Relaxed structures: amorphous Zn40Al31Ga29 oxide

A learned potential made each cell by melting and quenching, and DFT then relaxed it at 0 K.

A cell of the glass, with its volume free (Al13Ga13O56Zn17), relaxed in r2SCAN+rVV10:
99
Lattice="10.6303 0 0 0 10.6303 0 0 0 10.6303" pbc="T T T"
Al 8.627 0.91 0.125
O 9.553 5.841 0.108
Zn 0.693 6.78 0.074
O 5.176 9.341 0.188
O 2.405 8.04 0.492
O 4.62 1.801 0.564
O 0.413 3.166 0.609
Zn 9.154 3.94 0.656
O 2.057 0.612 0.763
O 2.025 5.578 1.117
O 4.396 6.443 1.065
O 7.184 7.754 1.092
Zn 1.252 9.559 1.085
Zn 4.48 3.727 1.175
Ga 6.173 6.069 1.37
O 10.571 8.203 1.427
Zn 8.98 7.163 1.461
Al 3.324 1.388 1.685
Al 1.482 4.022 1.715
O 8.744 0.65 1.766
O 2.835 3.008 2.163
Ga 2.975 7.007 2.208
Zn 5.519 8.802 2.187
O 5.805 4.427 2.299
O 8.531 3.971 2.561
O 3.808 8.51 3.041
O 3.833 0.561 3.163
Al 6.972 3.48 3.201
O 0.618 4.338 3.21
O 1.283 9.971 3.189
Al 8.116 0.167 3.27
O 6.377 6.94 3.305
O 6.789 1.775 3.407
O 9.293 6.547 3.419
Ga 0.09 8.364 3.399
O 1.511 7.142 3.532
O 8.944 9.114 3.462
O 6.523 9.873 3.511
Al 9.621 4.825 3.617
O 3.668 5.779 3.791
Al 2.926 9.788 3.837
Ga 7.886 7.728 4.048
Ga 5.478 0.694 4.067
Ga 5.395 5.752 4.349
O 9.083 0.87 4.602
Zn 0.299 0.234 4.653
Zn 1.415 3.52 4.736
O 6.559 4.312 4.721
Ga 2.356 6.337 4.944
O 9.454 4.196 5.29
O 0.327 8.902 5.339
O 0.724 1.972 5.527
O 2.916 9.883 5.615
O 5.015 0.873 5.798
Ga 9.24 2.231 5.773
O 8.188 7.588 5.87
O 1.921 4.878 5.998
O 5.531 6.116 6.192
O 7.596 2.692 6.639
Ga 6.537 4.516 6.581
O 2.41 7.247 6.601
Al 9.817 8.338 6.576
Al 9.545 5.132 6.799
Al 1.886 8.98 6.804
O 10.391 6.664 6.931
O 5.429 8.951 6.878
Al 4.271 10.323 6.978
Zn 5.965 1.865 7.134
Ga 7.141 8.513 7.125
O 8.645 9.62 7.229
Zn 4.369 7.261 7.257
Zn 0.94 2.611 7.423
Al 1.298 5.79 7.512
O 9.766 1.663 7.559
O 8.04 5.017 7.696
O 5.368 3.693 7.788
O 0.126 4.332 7.781
O 0.409 9.187 7.79
O 3.113 9.436 8.058
Ga 9.885 10.567 8.228
O 4.821 0.892 8.351
Zn 8.409 2.968 8.423
O 2.008 1.984 8.819
O 7.339 7.722 8.796
Zn 3.842 2.543 9.079
O 1.768 6.15 9.145
O 4.377 6.775 9.103
Zn 5.429 5.048 9.178
Zn 8.167 6.062 9.398
Zn 3.625 8.678 9.755
O 7.453 10.516 9.905
O 10.208 0.457 9.987
Zn 5.578 0.559 10.141
O 3.804 4.252 10.069
O 8.3 2.564 10.222
Ga 6.851 8.77 10.206
Ga 0.997 1.685 10.315
Al 3.187 5.958 10.262
O 6.813 5.201 10.485

A cell of the glass, with its volume free (Al14Ga12O57Zn18), relaxed in r2SCAN+rVV10:
101
Lattice="10.5762 0 0 0 10.5762 0 0 0 10.5762" pbc="T T T"
O 3.438 8.064 0.051
Ga 5.2 8.543 0.213
Al 0.373 7.539 0.378
Al 8.153 8.122 0.426
O 9.367 6.866 0.532
O 8.13 3.771 0.59
O 7.218 1.058 0.829
Al 6.638 4.589 0.938
O 2.611 2.914 1.136
O 1.62 6.556 1.125
O 0.413 9.167 1.062
O 10.109 1.187 1.231
Al 4.307 2.493 1.348
Ga 8.593 2.198 1.445
O 0.151 4.019 1.692
Zn 1.94 4.752 1.729
Al 2.923 7.545 1.725
O 5.289 3.854 1.792
O 7.676 9.024 1.826
O 4.999 9.313 1.906
Zn 0.963 2.228 2.027
O 6.682 5.857 2.146
Ga 6.453 10.509 2.09
O 4.787 1.293 2.574
O 4.231 6.812 2.602
Al 0.752 9.778 2.662
O 2.208 8.68 2.93
Zn 3.463 10.293 2.852
Al 4.851 5.164 2.953
O 1.69 0.708 3.141
Zn 9.594 4.408 3.106
O 8.493 2.81 3.171
O 3.253 4.454 3.268
Zn 8.161 9.12 3.713
O 6.984 0.225 3.831
Al 7.229 6.151 3.773
Zn 5.05 8.212 3.929
O 10.067 9.498 3.867
O 8.905 5.877 3.98
O 1.193 5.914 4.216
Al 5.103 1.157 4.385
O 6.925 7.769 4.425
O 1.026 3.038 4.492
O 5.904 5.088 4.466
Zn 8.101 1.682 4.605
Al 2.127 4.499 4.573
O 4.415 10.085 4.581
Zn 2.205 7.496 4.756
Al 1.96 1.443 4.891
O 3.637 2.042 5.082
Zn 10.2 6.531 5.198
O 6.277 2.087 5.391
O 3.953 7.517 5.474
Al 0.068 9.515 5.537
O 1.424 10.556 5.715
Ga 6.382 3.914 5.858
O 9.461 1.692 5.989
O 0.721 7.958 6
Ga 0.129 3.011 6.204
O 2.797 4.536 6.2
O 8.093 4.131 6.291
Zn 4.277 9.228 6.448
Zn 7.138 7.976 6.476
Zn 4.233 6.024 6.737
O 9.284 9.595 6.668
O 1.718 2.196 6.806
Al 3.468 2.865 6.815
O 8.864 6.921 6.757
O 6.148 9.544 6.827
O 0.06 4.725 6.931
Zn 6.114 0.837 7.005
O 5.103 3.894 7.183
Al 8.921 5.235 7.302
O 6.013 6.583 7.371
Ga 9.107 0.662 7.5
O 4.366 1.44 7.64
Zn 1.668 0.395 7.782
Zn 10.042 8.088 7.786
O 3.138 9.509 8.037
Ga 1.74 4.893 8.067
O 2.835 6.388 8.143
O 7.543 1.212 8.303
O 10.508 0.732 8.628
O 3.06 3.571 8.589
O 8.416 5.425 8.946
Ga 2.549 8.005 8.916
Ga 4.869 3.528 9.038
Ga 6.715 6.144 8.961
O 0.705 7.925 9.24
Ga 4.021 0.582 9.256
O 0.731 4.297 9.533
Ga 7.239 0.155 9.766
O 2.279 0.793 9.766
O 8.568 9.422 9.824
O 5.481 10.068 9.769
Zn 1.774 2.665 9.882
O 5.788 4.859 9.943
O 4.838 2.118 10.255
O 6.626 7.486 10.294
Zn 10.367 10.502 10.337
Zn 9.683 4.817 10.492

A cell of the glass, with its volume free (Al13Ga13O56Zn17), relaxed in r2SCAN+rVV10:
99
Lattice="10.6565 0 0 0 10.6565 0 0 0 10.6565" pbc="T T T"
O 6.299 6.583 0.049
O 7.982 2.752 0.066
Zn 0.629 4.192 0.161
Ga 5.359 8.204 0.154
O 1.536 5.881 0.313
O 2.943 0.814 0.403
Al 2.608 9.757 0.426
O 8.964 0.104 0.824
Al 6.357 2.929 0.751
O 0.256 2.524 0.87
O 8.93 5.641 1.015
Ga 9.276 1.896 1.113
O 3.708 8.507 1.126
Ga 10.147 9.4 1.076
O 6.054 1.354 1.386
Zn 10.51 6.608 1.416
Zn 2.82 6.803 1.418
O 6.356 8.846 1.556
O 1.246 9.798 1.634
Zn 7.217 10.558 1.737
Zn 1.811 1.963 1.773
O 3.502 2.91 1.773
Zn 7.161 5.776 1.763
O 6.485 3.954 2.204
O 9.439 8.37 2.439
Zn 4.49 1.349 2.517
O 3.352 5.651 2.83
O 8.755 1.972 2.899
O 0.997 6.984 2.958
Zn 4.982 9.14 3.05
Zn 4.476 4.156 3.069
Zn 7.645 8.316 3.219
O 3.591 10.506 3.16
Al 1.883 10.339 3.278
O 1.029 1.229 3.462
O 6.959 6.552 3.469
Ga 7.193 2.753 3.585
O 6.809 10.071 3.703
Al 1.983 5.844 3.904
O 5.379 2.436 3.998
Ga 10.59 8.297 3.97
O 0.875 4.494 4.186
Ga 9.723 1.022 4.278
O 1.509 9.179 4.493
O 9.585 9.912 4.658
O 7.786 4.1 4.833
Al 6.604 5.49 4.793
O 4.802 8.3 4.763
Zn 1.473 2.776 4.86
Zn 9.965 5.342 4.883
O 4.946 5.027 5.085
O 9.66 7.225 5.145
O 7.809 1.467 5.221
Al 6.82 10.646 5.363
O 2.517 6.445 5.479
Zn 2.985 8.423 5.45
O 10.394 2.103 5.573
Ga 4.94 2.324 5.835
O 3.121 2.643 5.924
O 5.337 0.503 6.183
O 6.965 6.522 6.165
Ga 5.907 8.067 6.189
Al 7.807 2.894 6.295
Al 3.916 5.78 6.322
Zn 9.237 8.83 6.325
O 7.29 9.278 6.408
O 9.451 4.952 6.735
O 6.203 3.138 6.87
O 4.587 7.23 7.231
O 3.097 9.393 7.217
Al 10.553 2.098 7.297
O 0.997 3.515 7.344
Ga 8.115 6.008 7.419
O 0.086 8.904 7.585
O 8.833 2.464 7.721
Ga 2.797 3.09 7.764
O 3.504 4.874 7.8
Zn 4.593 0.127 7.939
Al 0.128 4.914 7.866
Ga 1.504 10.009 7.987
O 0.846 0.983 8.156
O 1.082 6.3 8.393
O 8.942 7.221 8.484
Al 3.696 8.201 8.546
O 3.802 1.757 8.591
O 7.279 4.994 8.748
Al 10.645 7.695 8.844
Ga 8.408 3.583 9.162
O 5.004 9.204 9.244
O 10.012 4.434 9.356
Zn 5.359 5.293 9.393
Al 2.483 5.552 9.379
O 2.179 9.019 9.508
O 3.788 6.717 9.648
O 2.371 3.749 9.721
Zn 8.244 6.566 10.162
O 5.205 3.549 10.288
Ga 3.634 2.46 10.392
O 10.325 8.055 10.524

A cell of the glass, with its volume free (Al14Ga12O56Zn17), relaxed in r2SCAN+rVV10:
99
Lattice="10.587 0 0 0 10.587 0 0 0 10.587" pbc="T T T"
Al 7.319 1.363 0.034
O 3.017 1.571 0.28
O 0.645 6.08 0.472
Zn 10.492 1.376 0.605
Zn 6.039 6.606 0.575
Zn 8.577 9.163 0.58
Zn 8.075 4.261 0.654
O 2.223 8.419 0.73
O 0.805 3.035 0.784
O 7.131 10.407 0.796
O 8.155 2.358 1.254
Al 0.829 7.603 1.366
Zn 0.42 4.576 1.726
O 9.76 8.098 1.696
Zn 5.48 10.138 1.803
O 9.003 5.199 2.025
O 0.611 0.391 2.114
Zn 2.44 1.152 2.064
Zn 3.338 7.416 2.051
O 4.82 6.134 2.223
O 7.155 7.436 2.151
Al 8.764 6.881 2.48
O 4.049 0.39 2.87
Ga 7.305 2.276 2.898
O 5.575 3.049 2.876
O 1.565 7.313 2.95
O 4.644 8.644 2.915
Ga 5.123 4.72 3.355
O 6.597 0.717 3.531
Ga 5.878 7.382 3.488
O 0.685 4.642 3.637
Ga 0.204 10.404 3.758
O 2.814 2.298 3.924
Zn 9.371 4.558 3.909
Ga 4.816 1.622 4.119
O 8.353 3.028 4.217
O 9.233 6.573 4.198
Al 3.709 9.593 4.192
O 1.979 10.181 4.406
Ga 2.113 3.981 4.521
O 3.637 5.032 4.452
O 6.288 5.693 4.526
Zn 0.627 6.943 4.55
O 9.327 9.733 4.749
O 0.128 1.399 4.85
Zn 7.263 10.152 4.911
O 6.595 8.301 5.047
Al 1.903 1.377 5.213
O 3.93 7.992 5.277
O 4.654 0.01 5.385
Zn 7.904 6.779 5.469
Ga 9.146 2.037 5.575
O 5.377 2.741 5.598
Al 3.368 6.374 5.605
O 1.722 5.978 5.935
O 1.787 3.069 6.068
O 0.176 7.966 6.236
O 7.731 1.023 6.287
Zn 5.637 4.554 6.272
Al 9.852 9.403 6.41
Al 5.53 7.722 6.478
O 2.534 0.661 6.668
O 9.557 3.328 6.841
O 4.618 6.111 6.862
Ga 6.214 1.879 7.022
Al 4.052 10.386 7.116
O 7.157 6.921 7.197
O 10.535 0.111 7.457
Ga 0.733 3.454 7.481
Ga 0.965 6.829 7.492
O 5.1 8.979 7.601
O 8.577 9.248 7.695
O 4.958 1.021 8.049
O 6.404 3.573 7.952
Al 1.548 0.577 8.097
Zn 8.35 3.384 8.361
O 1.019 5.021 8.381
Al 8.288 7.614 8.376
O 2.409 7.398 8.46
Al 9.149 0.122 8.614
O 9.885 6.919 8.611
O 1.142 2.149 8.724
Zn 3.67 5.94 8.792
O 2.837 10.154 8.762
O 8.061 1.456 8.998
O 3.818 4.12 9.34
Zn 5.864 8.754 9.399
Al 5.503 3.714 9.588
Al 10.434 5.552 9.601
O 9.199 4.369 9.698
Ga 3.166 8.585 9.771
Ga 4.336 0.882 9.869
O 7.516 7.912 9.916
O 4.578 7.237 9.984
Zn 2.266 3.168 10.098
O 9.809 10.436 10.199
O 5.751 2.118 10.335
O 6.405 4.835 10.549
O 4.679 9.785 10.534

A cell of the glass, with its volume free (Al13Ga13O57Zn18), relaxed in r2SCAN+rVV10:
101
Lattice="10.6739 0 0 0 10.6739 0 0 0 10.6739" pbc="T T T"
Zn 2.394 3.167 0.236
Al 1.129 8.899 0.425
O 0.121 10.392 0.426
O 6.697 6.295 0.469
O 9.692 5.513 0.593
O 5.353 0.065 0.687
O 6.306 3.153 1.114
Ga 3.772 9.798 1.067
O 4.657 8.124 1.337
Ga 7.758 1.918 1.386
O 9.404 2.662 1.37
O 3.108 3.348 1.937
O 7.767 8.515 2.03
Ga 6.448 9.821 1.986
Ga 9.63 4.302 2.083
O 1.55 8.741 2.097
Zn 0.931 0.39 2.216
O 2.967 0.351 2.213
Ga 4.928 3.558 2.35
Zn 6.95 6.381 2.458
O 7.358 0.641 2.589
O 5.161 5.296 2.765
O 0.481 4.664 3.132
O 8.355 5.211 3.051
Ga 9.009 9.19 3.232
Zn 4.347 7.74 3.278
O 10.052 0.021 3.354
Ga 1.947 3.546 3.408
O 5.165 9.702 3.381
Ga 4.239 0.607 3.516
O 1.114 1.858 3.618
O 5.232 2.213 3.599
Al 1.309 8.33 3.754
O 10.249 7.865 3.857
Zn 9.801 6.016 4.12
O 6.099 7.202 4.13
O 2.661 7.221 4.239
Zn 7.33 0.983 4.427
O 8.621 2.539 4.459
Ga 10.154 1.491 4.633
O 3.299 3.681 4.711
Zn 5.334 5.468 4.663
O 7.847 9.611 4.677
O 1.484 9.561 5.04
Zn 1.936 0.77 5.325
O 3.833 0.895 5.334
Al 4.788 2.603 5.375
Ga 6.599 8.417 5.376
Ga 8.076 3.883 5.637
O 6.15 4.013 5.689
O 9.079 5.394 5.775
O 6.2 1.401 5.946
Al 2.755 6.517 5.89
O 9.458 0.475 6.184
O 0.838 2.173 6.153
O 5.074 9.008 6.247
Zn 9.205 9.203 6.162
O 4.418 6.084 6.337
Zn 2.165 3.555 6.372
O 1.551 5.355 6.353
Al 1.375 8.968 6.705
Ga 5.211 0.062 6.791
O 7.678 8.057 6.831
O 10.582 7.97 6.876
Zn 10.462 5.862 6.987
O 4.05 2.951 7.065
O 2.589 7.818 7.08
Zn 7.87 1.25 7.176
O 8.426 3.077 7.297
Zn 5.114 4.641 7.38
Zn 0.034 1.154 7.589
Zn 4.45 7.835 7.613
O 1.308 10.381 7.69
O 6.847 10.55 8.022
O 4.296 0.396 8.334
Ga 7.647 8.761 8.54
Al 4.263 2.204 8.668
O 10.36 4.897 8.742
Al 9.234 3.51 8.786
Zn 10.203 8.11 8.79
O 9.261 9.79 8.859
Zn 2.494 0.151 9.081
O 9.943 1.914 9.206
O 8.528 7.168 9.219
O 5.914 1.997 9.346
O 4.801 4.213 9.299
O 4.619 7.021 9.296
O 2.717 2.063 9.502
O 7.839 4.241 9.686
Al 6.261 0.225 9.76
Zn 3.483 5.668 9.786
O 6.377 8.99 9.88
Al 9.514 0.39 10.07
Al 6.264 3.552 10.077
Al 0.391 5.723 10.176
O 0.679 7.474 10.165
Al 8.203 5.9 10.337
O 2.637 9.445 10.367
O 1.932 4.986 10.467
O 7.857 0.704 10.603
Al 5.622 7.587 10.62

A cell of the glass, with its volume free (Al14Ga12O56Zn17), relaxed in r2SCAN+rVV10:
99
Lattice="10.54 0 0 0 10.54 0 0 0 10.54" pbc="T T T"
Zn 1.951 1.139 0.007
Al 4.449 7.656 0.009
O 5.792 3.81 0.088
O 0.222 6.106 0.263
O 0.41 2.731 0.424
Al 6.577 5.329 0.381
O 8.565 8.551 0.476
Zn 6.928 9.736 0.68
O 6.239 1.004 0.927
O 3.444 2.463 0.865
Zn 10.156 9.656 0.927
O 2.851 10.352 1.089
O 8.081 2.972 1.354
Zn 4.403 0.774 1.547
O 3.599 7.652 1.485
O 0.96 8.305 1.583
Ga 9.791 2.484 1.88
O 7.001 6.014 1.946
O 9.85 0.659 2.116
Zn 0.83 6.211 2.129
Al 2.561 8.923 2.066
Al 3.467 3.585 2.234
Zn 7.8 7.789 2.213
O 2.042 4.654 2.384
O 6.361 9.07 2.441
Zn 6.75 2.194 2.631
O 5.179 3.788 2.671
O 9.141 8.784 3.345
Ga 6.173 5.147 3.376
O 5.031 0.941 3.505
O 9.869 6.039 3.45
O 10.293 3.32 3.559
Al 9.175 10.536 3.586
O 2.974 2.631 3.685
O 7.597 0.724 3.785
O 2.584 9.264 3.788
Al 6.212 10.16 3.78
Ga 1.588 3.788 4.136
O 7.575 4.163 4.252
Al 9.286 4.619 4.316
Al 9.627 7.499 4.419
O 5.319 6.167 4.611
Al 4.257 1.988 4.703
O 10.24 0.331 4.902
Zn 3.918 8.754 4.99
Zn 1.155 9.651 5.015
O 2.334 5.273 5.051
O 5.708 9.229 5.176
O 0.544 7.725 5.334
O 8.275 7.224 5.448
O 5.212 3.267 5.475
Zn 6.399 7.45 5.51
Zn 4.22 5.012 5.732
Zn 9.933 1.997 5.807
O 1.315 2.802 5.856
Ga 6.968 3.474 5.948
O 9.686 4.539 6.033
Al 1.76 6.656 5.99
O 3.695 1.209 6.173
O 8.04 2.05 6.399
O 3.043 7.784 6.427
O 1.634 10.128 6.904
Ga 1.974 1.457 7.03
Zn 0.82 4.182 7.112
O 7.155 4.77 7.249
Zn 8.573 8.065 7.164
O 6.316 0.104 7.64
O 4.592 5.387 7.621
O 1.704 5.806 7.551
O 6.472 7.518 7.6
O 8.903 9.89 7.633
Al 7.891 0.815 7.653
O 0.081 1.483 7.695
Ga 4.562 0.966 7.828
Ga 8.916 5.071 7.813
Al 2.581 8.77 7.856
O 9.517 6.763 8.124
O 4.003 9.742 8.121
Ga 0.117 10.114 8.207
Ga 5.714 9.036 8.29
Al 6.184 5.874 8.352
Al 3.17 5.82 8.527
O 2.805 1.768 8.72
O 10.165 3.94 8.702
O 1.028 8.595 8.715
O 5.4 2.241 8.838
O 8.204 1.686 9.206
O 3.189 7.463 9.231
Ga 10.024 2.128 9.381
O 7.694 5.56 9.577
O 2.854 4.552 9.69
Ga 4.091 3.169 9.777
O 0.169 0.327 9.965
O 5.356 6.253 10.011
Zn 9.111 6.954 10.012
O 5.598 8.912 10.111
Zn 0.967 4.461 10.226
Ga 6.86 2.333 10.321
Zn 1.365 7.605 10.287
